Relaxed crystal structures

CaBeAsF (R-3m), relaxed in r2SCAN:
{"group": "R-3m", "cell": {"a": 3.847, "c": 30.144}, "sites": [["Ca", "6c", 0, 0, 0.1138], ["Be", "6c", 0, 0, 0.3058], ["As", "6c", 0, 0, 0.3829], ["F", "6c", 0, 0, 0.1924]]}

BeAs (Cmcm), relaxed in r2SCAN:
{"group": "Cmcm", "cell": {"a": 3.837, "b": 18.462, "c": 3.698}, "sites": [["Be", "4c", 0, 0.7558, 0.25], ["Be", "4c", 0, 0.6037, 0.25], ["As", "4c", 0, 0.3221, 0.25], ["As", "4c", 0, 0.0432, 0.25]]}

BeAs (P21/m), relaxed in r2SCAN:
{"group": "P2_1/m", "cell": {"a": 3.839, "b": 3.697, "c": 9.421, "beta": 101.85}, "sites": [["Be", "2e", 0.7734, 0.25, 0.511], ["Be", "2e", 0.6083, 0.25, 0.2077], ["As", "2e", 0.3453, 0.25, 0.6441], ["As", "2e", 0.0472, 0.25, 0.0866]]}

Be3As2 (P42/nmc), relaxed in r2SCAN:
{"group": "P4_2/nmc", "origin": 1, "cell": {"a": 3.72, "c": 10.706}, "sites": [["Be", "2a", 0, 0, 0], ["Be", "4c", 0, 0, 0.2591], ["As", "4d", 0, 0.5, 0.1238]]}

CaBeAs2 (P21/m), relaxed in r2SCAN:
{"group": "P2_1/m", "cell": {"a": 3.874, "b": 3.828, "c": 10.35, "beta": 91.12}, "sites": [["Ca", "2e", 0.2646, 0.25, 0.2737], ["Be", "2e", 0.7501, 0.25, 0.0001], ["As", "2e", 0.2434, 0.25, 0.8703], ["As", "2e", 0.7874, 0.25, 0.4965]]}

Be3As2 (Pmma), relaxed in r2SCAN:
{"group": "Pmma", "cell": {"a": 7.486, "b": 3.68, "c": 5.398}, "sites": [["As", "2e", 0.25, 0, 0.0187], ["As", "2d", 0, 0.5, 0.5], ["Be", "2f", 0.25, 0.5, 0.2581], ["Be", "4i", 0.9851, 0, 0.2506]]}

BeAs (I-4m2), relaxed in r2SCAN:
{"group": "I-4m2", "cell": {"a": 3.763, "c": 36.904}, "sites": [["Be", "2a", 0, 0, 0], ["Be", "4e", 0, 0, 0.0746], ["Be", "4e", 0, 0, 0.4307], ["Be", "4e", 0, 0, 0.3554], ["Be", "2d", 0, 0.5, 0.75], ["As", "4f", 0, 0.5, 0.0356], ["As", "4f", 0, 0.5, 0.8919], ["As", "4f", 0, 0.5, 0.1754], ["As", "4e", 0, 0, 0.2182]]}

BeAs (I41/amd), relaxed in r2SCAN:
{"group": "I4_1/amd", "origin": 1, "cell": {"a": 3.756, "c": 36.957}, "sites": [["Be", "4a", 0, 0, 0], ["Be", "4b", 0, 0, 0.5], ["Be", "8e", 0, 0, 0.0729], ["As", "8e", 0, 0, 0.2139], ["As", "8e", 0, 0, 0.3537]]}
